Relaxed surfaces of MnTi3O8 (C2/m)

Miller indices refer to the conventional cell with roughly a = 14.3 Å, b = 2.9 Å, c = 14.2 Å, beta = 90.3°. A slab's termination, or an adsorbate's site, needn't be the most stable one. Unless it was free, the lattice is the bulk crystal's, which may come from another functional.

A (001) slab (2 Mn, 16 O and 6 Ti atoms, net moment 6 μB), relaxed in r2SCAN+U:
24
Lattice="2.9479 0 0 -1.474 7.1544 0 0 0 28.1611" pbc="T T F"
O 0 4.456 7.343
Ti 1.474 3.958 8.312
O 0 2.706 9.049
O 1.474 0.416 9.689
O 1.474 5.123 9.734
Ti 0 1.445 10.39
Ti 0 5.943 10.862
O 1.474 2.226 11.451
O 1.474 6.813 11.64
O 0 4.433 12.076
Mn 1.474 3.47 12.843
O 0 2.618 13.736
O 1.474 4.536 14.425
Mn 0 3.685 15.318
O 1.474 2.721 16.085
O 0 0.342 16.521
O 0 4.929 16.71
Ti 1.474 1.211 17.299
Ti 1.474 5.709 17.772
O 0 2.031 18.427
O 0 6.738 18.472
O 1.474 4.448 19.112
Ti 0 3.196 19.849
O 1.474 2.698 20.818

A (100) slab (4 Mn, 32 O and 12 Ti atoms, net moment 12 μB), relaxed in r2SCAN+U:
48
Lattice="2.9479 0 0 0 14.208 0 0 0 28.2333" pbc="T T F"
O 1.474 4.286 7.326
O 0 11.748 7.356
Ti 0 3.839 8.325
Ti 1.474 11.192 8.293
O 0 9.924 8.97
O 1.474 2.651 9.095
O 1.474 7.593 9.55
O 0 0.427 9.605
O 0 5.12 9.668
O 1.474 12.324 9.769
Ti 0 8.583 10.262
Mn 1.474 1.383 10.398
Mn 0 13.125 10.745
Ti 1.474 5.939 10.772
O 0 2.18 11.332
O 1.474 9.396 11.345
O 0 6.872 11.511
O 1.474 14.017 11.557
O 1.474 4.512 12.03
O 0 11.739 12.001
Ti 0 3.416 12.82
Ti 1.474 10.662 12.757
O 1.474 2.583 13.696
O 0 9.848 13.69
O 0 4.466 14.543
O 1.474 11.73 14.537
Ti 0 10.897 15.414
Ti 1.474 3.651 15.476
O 0 2.574 16.233
O 1.474 9.801 16.203
O 1.474 0.296 16.676
O 0 7.442 16.722
O 1.474 4.917 16.889
O 0 12.133 16.902
Mn 0 1.188 17.488
Ti 1.474 8.374 17.461
Mn 1.474 12.93 17.836
Ti 0 5.73 17.971
O 1.474 1.989 18.465
O 0 9.194 18.565
O 0 13.886 18.628
O 1.474 6.72 18.683
O 1.474 11.663 19.138
O 0 4.389 19.263
Ti 1.474 3.121 19.941
Ti 0 10.474 19.908
O 0 2.565 20.877
O 1.474 10.027 20.907

A (11-3) slab (10 Mn, 80 O and 30 Ti atoms, net moment 30 μB), relaxed in r2SCAN+U:
120
Lattice="7.3046 0 0 -1.6823 16.6508 0 0 0 27.0304" pbc="T T F"
O 5.411 14.386 7.292
O 6.316 5.761 7.409
O 2.815 9.814 7.579
O 3.539 7.052 7.987
O 0.646 12.397 7.971
O 4.12 1.57 8.102
O 4.187 4.26 8.143
O 3.362 12.718 8.056
O 2.708 15.53 8.054
Ti -0.455 13.857 8.22
Ti 2.156 11.382 8.336
Ti 0.379 5.378 8.526
Ti 4.845 5.863 8.602
Ti 2.4 8.336 8.578
Ti 4.009 14.347 8.558
Mn 3.298 0.117 8.777
Mn 3.168 2.938 8.777
O 0.92 7.03 9.083
O 0.235 15.403 9.058
O 1.777 4.221 9.2
O 0.95 9.745 9.197
O 2.025 1.491 9.311
O 5.818 13.621 9.681
O 6.506 5.209 9.839
O 4.774 15.939 9.833
O 5.47 7.49 9.877
O 2.516 11.463 10.207
O 2.936 8.602 10.357
O 3.793 0.265 10.51
O 3.588 3.048 10.543
O 3.659 5.776 10.522
O 3.015 14.171 10.485
Ti -0.909 15.221 10.695
Ti -0.264 6.891 10.811
Ti 1.448 9.883 10.885
Mn 2.499 1.565 11.144
Mn 2.405 4.497 11.053
Ti 1.825 12.918 11.229
Ti 4.215 7.401 11.276
Ti 3.63 15.827 11.256
O 1.281 0.242 11.583
O 0.258 8.525 11.605
O 0.46 14.193 11.633
O 1.374 2.993 11.713
O 1.18 5.796 11.68
O 0.506 11.39 11.679
O 5.182 15.14 12.188
O 5.809 0.795 12.297
O 5.86 6.721 12.25
O 4.818 9.004 12.36
O 3.153 1.748 12.919
O 2.949 4.546 12.881
O 2.263 10 12.885
O 3.063 7.278 12.961
O 2.214 12.856 12.962
O 2.411 15.679 12.989
Ti 0.163 0.079 13.259
Ti 6.416 8.291 13.297
Mn 1.818 5.971 13.475
Ti 0.963 11.208 13.499
Ti 1.091 14.477 13.531
Mn 1.918 3.063 13.555
Ti 4.624 0.743 13.734
Ti 3.573 8.954 13.772
O -0.358 10.005 14.041
O 0.673 1.756 14.07
O 0.787 4.488 14.149
O 0.582 7.285 14.111
O -0.161 12.829 14.068
O -0.209 15.684 14.145
O 6.222 0.029 14.67
O 5.232 8.238 14.734
O 5.18 2.313 14.78
O 4.176 10.544 14.842
O 2.362 6.041 15.318
O 3.478 0.508 15.425
O 2.556 3.238 15.35
O 2.454 8.792 15.448
O 1.593 11.491 15.397
O 1.548 14.294 15.351
Ti 6.825 1.633 15.754
Ti 5.728 9.858 15.774
Ti 0.229 12.767 15.801
Mn 1.236 7.469 15.886
Mn 1.331 4.537 15.977
Ti 0.605 15.801 16.145
Ti 3.999 2.143 16.219
Ti 2.962 10.463 16.335
O 0.077 3.258 16.508
O 0.148 5.986 16.487
O -0.058 8.769 16.52
O -0.962 11.514 16.545
O 0.8 0.432 16.673
O -0.463 14.221 16.823
O 5.57 1.543 17.153
O 4.534 3.825 17.191
O 4.584 9.746 17.198
O 3.54 12.063 17.349
O 1.711 7.543 17.72
O 1.958 4.813 17.83
O 1.103 15.94 17.834
O 2.816 2.004 17.947
O 1.818 10.282 17.972
Mn 0.568 6.096 18.253
Mn 0.438 8.917 18.254
Ti 6.195 3.171 18.428
Ti 1.336 0.698 18.452
Ti 3.357 3.656 18.504
Ti 5.349 11.337 18.472
Ti -0.102 14.302 18.695
Ti 2.509 11.828 18.811
O -0.451 4.774 18.887
O -0.385 7.463 18.929
O 0.196 1.982 19.044
O -0.655 10.154 18.977
O -1.309 12.967 18.975
O 1.407 13.287 19.06
O -0.761 15.871 19.451
O 4.724 3.273 19.622
O 3.947 11.299 19.738

A (310) slab (10 Mn, 80 O and 30 Ti atoms, net moment 30 μB), relaxed in r2SCAN+U:
120
Lattice="8.4106 0 0 0.0888 14.2077 0 0 0 27.6717" pbc="T T F"
O 8.052 11.259 7.133
O 2.47 11.769 7.505
O 5.173 12.169 7.495
O 3.203 6.861 7.553
O 5.312 9.432 7.899
Ti 6.428 10.923 7.97
Ti 3.812 8.416 8.247
Ti 1.096 10.843 8.192
Mn 3.719 12.896 8.257
O 7.428 3.931 8.468
O 4.446 0.311 8.673
O 1.828 4.431 8.692
O 4.642 4.809 8.687
O 2.297 9.33 8.851
Ti 3.096 5.725 9.027
O 2.219 13.923 9.028
O 7.986 9.711 9.058
Ti 5.854 3.657 9.389
Ti 0.49 3.507 9.51
Mn 3.232 1.116 9.676
O 6.398 11.546 9.764
O 3.949 7.613 9.855
O 0.931 11.696 9.886
O 3.68 12.132 9.908
O 1.562 6.795 10.138
O 4.369 2.533 10.175
O 1.619 2.049 10.264
O 7.301 2.414 10.372
Ti 2.376 8.467 10.743
Ti 7.936 10.48 10.652
Mn 2.096 12.959 10.651
Ti 4.972 10.993 10.886
O 5.863 4.431 11.07
O 0.294 4.453 11.112
O 3.114 4.992 11.13
O 3.058 0.25 11.284
O 0.772 9.269 11.488
O 3.548 9.879 11.461
O 0.684 13.932 11.454
O 6.365 9.813 11.587
Ti 1.51 5.875 11.744
Ti 4.202 3.639 11.813
Ti 7.281 3.262 11.931
Mn 1.594 1.256 12.027
O 2.37 7.53 12.407
O 7.882 11.665 12.444
O 4.988 11.824 12.438
O 2.149 12.136 12.364
O 2.766 2.589 12.66
O 8.394 6.757 12.69
O 0.122 2.099 12.836
O 5.731 2.51 12.766
Mn 0.609 12.983 13.117
Ti 0.863 8.433 13.336
Ti 3.387 10.86 13.26
Ti 6.56 10.633 13.35
O 4.275 4.387 13.6
O 1.518 4.978 13.64
O 1.55 0.304 13.696
O 7.156 4.437 13.686
O 7.643 9.278 14.031
O 2.004 9.819 13.986
O 7.611 13.952 13.976
O 4.886 9.869 14.072
Ti 2.601 3.623 14.322
Ti 8.297 5.823 14.336
Ti 5.774 3.396 14.411
Mn 0.141 1.273 14.555
O 0.628 12.157 14.836
O 3.43 11.746 14.905
O 0.767 7.499 14.982
O 6.394 11.667 15.012
O 4.172 2.432 15.233
O 1.279 2.591 15.227
O 7.012 2.12 15.308
O 6.791 6.727 15.264
Mn 7.566 13 15.645
Ti 1.879 10.995 15.741
Ti 7.65 8.381 15.927
Ti 4.959 10.618 15.859
O 2.795 4.443 16.084
O 0.066 0.325 16.218
O 5.613 4.377 16.211
O 8.389 4.987 16.184
O 6.102 14.006 16.388
O 6.047 9.264 16.542
O 0.456 9.803 16.56
O 3.298 9.825 16.602
Ti 4.188 3.263 16.786
Ti 6.784 5.79 16.928
Mn 7.064 1.297 17.021
Ti 1.225 3.776 17.02
O 1.859 11.843 17.299
O 7.542 12.208 17.407
O 7.599 7.461 17.533
O 4.791 11.723 17.497
O 5.48 2.124 17.764
O 8.229 2.56 17.786
O 5.212 6.643 17.817
O 2.763 2.71 17.908
Mn 5.929 13.14 17.996
Ti 0.26 10.749 18.161
Ti 3.306 10.599 18.283
O 6.942 0.334 18.643
O 1.175 4.545 18.614
Ti 6.065 8.531 18.645
O 6.863 4.927 18.821
O 4.519 9.447 18.984
O 7.333 9.825 18.98
O 4.714 13.945 18.999
O 1.732 10.325 19.203
Mn 5.442 1.361 19.415
Ti 5.348 5.84 19.424
Ti 8.065 3.413 19.479
Ti 2.732 3.333 19.701
O 3.849 4.824 19.772
O 5.957 7.395 20.119
O 3.988 2.087 20.177
O 6.691 2.487 20.167
O 1.108 2.997 20.538

A (113) slab (10 Mn, 80 O and 30 Ti atoms, net moment 30 μB), relaxed in r2SCAN+U:
120
Lattice="7.3046 0 0 1.8868 16.6289 0 0 0 26.6783" pbc="T T F"
O 5.655 12.19 7.302
O 4.521 9.459 7.392
O 5.269 15.066 7.383
O 3.462 1.314 7.554
O 4.32 3.904 7.59
O 4.678 6.585 7.585
O 0.619 0.486 7.75
O 1.728 8.644 7.733
Ti 3.543 8.012 7.937
Ti 4.294 16.539 7.987
Ti 5.626 10.639 8.271
Ti 6.08 13.724 8.274
Mn 4.612 2.362 8.469
Mn 5.23 5.148 8.535
O 2.196 6.456 8.631
O 7.65 14.64 8.733
O 3.049 14.955 8.721
Ti 7.902 7.773 8.847
Ti 8.723 16.14 8.862
O 6.533 9.058 9.187
O 5.389 0.783 9.33
O 6.754 6.173 9.298
O 5.87 3.501 9.393
O 6.941 11.894 9.397
O 3.87 8.087 9.802
O 4.69 10.772 9.854
O 5.106 13.648 9.925
O 4.734 16.509 9.878
O 3.651 2.474 10.019
O 4.232 5.204 10.052
Ti 2.758 6.508 10.311
Ti 3.683 14.911 10.389
O 1.144 7.631 10.613
O 1.949 16.027 10.674
Mn 4.207 0.809 10.827
Ti 5.267 9.091 10.786
Ti 5.959 12.081 10.826
Mn 4.842 3.64 10.978
O 1.591 5.12 10.998
O 2.482 13.578 11.149
Ti 7.186 6.138 11.194
Ti 8.209 14.706 11.581
O 5.896 7.499 11.714
O 6.683 15.898 11.738
O 5.336 2.004 11.823
O 6.143 4.654 11.83
O 6.299 10.395 11.809
O 7.127 13.146 11.934
O 3.28 6.539 12.336
O 4.138 9.221 12.334
O 3.132 0.967 12.416
O 3.64 3.712 12.448
O 4.226 14.95 12.382
O 4.495 12.101 12.471
Ti 2.216 5.038 12.8
Ti 3.23 13.362 12.894
O 7.847 6.027 13.067
Ti 4.59 7.572 13.278
O 8.755 14.607 13.261
Mn 5.514 15.961 13.273
Mn 4.272 2.168 13.405
O 1.031 3.522 13.417
Ti 5.196 10.557 13.4
O 1.94 12.103 13.611
Ti 6.556 4.767 13.784
Ti 7.57 13.091 13.878
O 5.291 6.029 14.207
O 6.146 14.417 14.23
O 4.768 0.533 14.262
O 5.56 3.179 14.296
O 5.648 8.908 14.344
O 6.506 11.59 14.343
O 2.66 4.983 14.745
O 3.643 13.475 14.848
O 3.103 2.231 14.941
O 3.488 7.734 14.869
O 4.451 16.125 14.856
O 3.891 10.63 14.964
Ti 1.577 3.423 15.097
O 7.304 4.551 15.529
Ti 2.6 11.991 15.485
O 8.195 13.01 15.681
Mn 4.944 14.489 15.701
Mn 3.692 0.691 15.852
Ti 3.827 6.048 15.852
Ti 4.519 9.038 15.892
O 0.533 2.102 16.005
O 1.337 10.499 16.066
Ti 6.103 3.218 16.29
Ti 7.028 11.621 16.367
O 5.554 12.925 16.626
O 6.136 15.655 16.659
O 5.052 1.62 16.8
O 4.68 4.481 16.753
O 5.096 7.358 16.825
O 5.916 10.042 16.876
O 2.51 0.717 17.349
O 2.845 6.235 17.281
O 3.917 14.628 17.285
O 3.033 11.956 17.381
O 3.253 9.071 17.492
Ti 1.063 1.989 17.817
Ti 1.884 10.356 17.832
O 2.137 3.489 17.946
O 6.738 3.174 17.958
O 7.59 11.673 18.047
Mn 4.556 12.981 18.143
Mn 5.174 15.767 18.209
Ti 3.706 4.405 18.405
Ti 4.16 7.49 18.407
Ti 5.492 1.59 18.691
Ti 6.243 10.117 18.742
O 7.281 1.015 18.929
O 8.058 9.485 18.945
O 4.437 0.187 19.124
O 5.109 11.544 19.093
O 5.466 14.225 19.088
O 4.517 3.063 19.295
O 5.266 8.67 19.286
O 4.131 5.939 19.376

A (40-1) slab (6 Mn, 48 O and 18 Ti atoms, net moment 18 μB), relaxed in r2SCAN+U:
72
Lattice="2.9479 0 0 1.474 29.3537 0 0 0 28.9678" pbc="T T F"
O 2.948 14.416 7.295
Ti 1.474 13.689 8.101
O 2.948 12.287 8.474
O 1.474 21.056 8.745
O 1.474 9.842 8.771
Ti 2.948 10.71 9.427
Ti 2.948 20.426 9.64
O 1.474 14.505 9.764
O 2.948 16.813 10.135
O 1.474 19.108 10.162
O 2.948 28.482 10.681
O 1.474 11.237 10.785
Mn 2.948 15.077 10.902
Mn 1.474 17.565 11.128
O 2.948 21.446 11.195
Ti 1.474 27.727 11.467
O 1.474 23.915 11.711
O 2.948 13.45 11.808
O 2.948 26.328 11.82
O 1.474 15.763 11.891
O 2.948 18.12 12.221
Ti 1.474 12.234 12.34
Ti 1.474 21.948 12.476
O 2.948 5.812 12.552
Ti 2.948 24.658 12.649
O 2.948 11.32 13.179
O 1.474 28.515 13.152
O 1.474 20.288 13.339
Ti 1.474 5.117 13.398
O 2.948 22.693 13.411
O 1.474 1.473 13.635
O 2.948 3.758 13.819
Ti 2.948 19.039 13.931
O 1.474 25.144 13.944
O 1.474 13.056 14.336
Mn 2.948 29.009 14.316
O 1.474 18.092 14.632
Mn 2.948 2.14 14.651
O 1.474 6.004 15.024
Ti 2.948 12.109 15.037
O 2.948 27.391 15.149
O 2.948 0.321 15.333
O 2.948 8.455 15.556
O 1.474 10.861 15.629
Ti 1.474 26.032 15.57
O 1.474 2.634 15.816
O 2.948 19.828 15.789
Ti 2.948 6.49 16.319
O 2.948 25.336 16.416
Ti 1.474 9.201 16.492
Ti 1.474 18.914 16.628
O 2.948 13.028 16.747
O 2.948 4.821 17.148
O 1.474 15.385 17.077
O 2.948 17.698 17.16
O 1.474 7.234 17.257
Ti 1.474 3.421 17.501
O 2.948 9.702 17.773
Mn 1.474 13.583 17.84
Mn 2.948 16.072 18.066
O 1.474 19.912 18.182
O 2.948 2.667 18.286
O 1.474 12.041 18.806
O 2.948 14.336 18.832
O 1.474 16.643 19.204
Ti 2.948 10.722 19.327
Ti 2.948 20.438 19.54
O 1.474 10.092 20.223
O 1.474 21.307 20.197
O 2.948 18.861 20.494
Ti 1.474 17.46 20.866
O 2.948 16.732 21.673

A (401) slab (6 Mn, 48 O and 18 Ti atoms, net moment 18 μB), relaxed in r2SCAN+U:
72
Lattice="2.9479 0 0 -1.474 29.2518 0 0 0 29.9983" pbc="T T F"
O 0 2.685 7.473
Ti 1.474 2.496 8.549
O 0 25.262 8.922
O 1.474 4.068 9.517
O 0 1.513 9.587
Ti 1.474 24.938 9.962
O 0 28.661 10.496
Ti 0 5.025 10.603
O 1.474 17.815 10.799
O 1.474 6.078 10.894
O 0 23.849 10.905
Mn 0 0.501 11.089
O 1.474 26.403 11.115
O 1.474 1.46 11.87
Ti 0 17.669 11.882
Mn 0 27.391 11.905
O 1.474 21.678 12
O 0 3.895 12.064
Ti 0 22.788 12.442
O 1.474 28.424 12.528
O 0 11.134 12.664
O 0 19.282 12.797
O 1.474 16.736 12.957
Ti 1.474 2.952 13.084
O 1.474 23.856 13.321
O 0 26.288 13.418
Ti 1.474 10.9 13.726
Ti 1.474 20.357 13.665
O 0 14.683 13.975
O 0 2.356 14.099
O 0 21.473 14.093
Ti 1.474 25.39 14.38
O 1.474 4.395 14.498
Mn 1.474 15.778 14.504
O 0 9.898 14.766
O 1.474 12.452 14.75
O 0 16.799 15.248
O 1.474 19.354 15.232
Mn 0 13.474 15.494
O 0 24.857 15.5
Ti 0 3.861 15.618
O 1.474 7.778 15.906
O 1.474 26.896 15.899
O 1.474 14.568 16.023
Ti 0 8.894 16.333
Ti 0 18.352 16.272
O 1.474 2.963 16.581
O 0 5.396 16.677
Ti 0 26.299 16.914
O 0 12.516 17.042
O 1.474 9.97 17.201
O 1.474 18.117 17.334
O 0 0.828 17.47
Ti 1.474 6.464 17.556
O 1.474 25.357 17.935
O 0 7.573 17.999
Mn 1.474 1.861 18.093
Ti 1.474 11.583 18.117
O 0 27.792 18.128
O 0 2.848 18.884
Mn 1.474 28.751 18.909
O 1.474 5.403 19.093
O 0 23.173 19.104
O 0 11.437 19.2
Ti 1.474 24.227 19.395
O 1.474 0.59 19.502
Ti 0 4.313 20.036
O 1.474 27.739 20.411
O 0 25.184 20.481
O 1.474 3.99 21.077
Ti 0 26.755 21.449
O 1.474 26.567 22.525

A (201) slab (4 Mn, 32 O and 12 Ti atoms, net moment 12 μB), relaxed in r2SCAN+U:
48
Lattice="2.9479 0 0 -1.474 15.8606 0 0 0 30.7915" pbc="T T F"
O 0 0.738 7.437
Ti 1.474 0.821 8.526
O 1.474 2.583 9.075
O 0 0.124 9.775
Ti 0 3.779 9.89
O 1.474 4.872 9.91
O 0 10.495 10.497
O 0 14.173 11.179
Mn 1.474 15.377 11.482
O 0 3.046 11.584
Ti 1.474 10.437 11.583
O 1.474 0.639 11.999
O 1.474 12.142 12.339
Ti 1.474 2.385 12.806
O 0 9.621 12.771
Mn 0 13.293 12.861
O 1.474 14.449 13.206
O 1.474 4.132 13.819
O 0 2.058 13.938
O 1.474 7.785 14.354
Ti 0 8.969 14.519
O 0 12.599 14.599
Ti 0 3.892 15.037
O 1.474 10.216 15.114
O 0 5.644 15.677
Ti 1.474 11.968 15.755
O 1.474 3.261 16.192
Ti 1.474 6.892 16.273
O 0 8.076 16.438
O 1.474 13.802 16.854
O 0 11.728 16.972
O 0 1.412 17.585
Mn 1.474 2.567 17.931
O 1.474 6.24 18.021
Ti 0 13.475 17.986
O 0 3.719 18.452
O 0 15.221 18.792
Ti 0 5.424 19.208
O 1.474 12.814 19.207
Mn 0 0.483 19.31
O 1.474 1.688 19.612
O 1.474 5.366 20.295
O 0 10.989 20.882
Ti 1.474 12.081 20.902
O 1.474 15.736 21.017
O 0 13.278 21.717
Ti 0 15.04 22.265
O 1.474 15.123 23.355
